Relaxed crystal structures

Mg2Si5N8 (Cc), relaxed in r2SCAN:
{"group": "Cc", "cell": {"a": 14.104, "b": 5.356, "c": 9.542, "beta": 110.98}, "sites": [["Mg", "4a", 0, 0.2368, 0], ["Mg", "4a", 0.0514, 0.2595, 0.6291], ["Si", "4a", 0.0288, 0.2249, 0.3183], ["Si", "4a", 0.2193, 0.0047, 0.0172], ["Si", "4a", 0.2253, 0.3119, 0.2711], ["Si", "4a", 0.3348, 0.5062, 0.0813], ["Si", "4a", 0.3319, 0.1856, 0.823], ["N", "4a", 0.0937, 0.0455, 0.4749], ["N", "4a", 0.1007, 0.3965, 0.2335], ["N", "4a", 0.2585, 0.2783, 0.1142], ["N", "4a", 0.2461, 0.0152, 0.3549], ["N", "4a", 0.2898, 0.2257, 0.6319], ["N", "4a", 0.3165, 0.4858, 0.8911], ["N", "4a", 0.4629, 0.482, 0.6742], ["N", "4a", 0.4561, 0.0886, 0.8958]]}
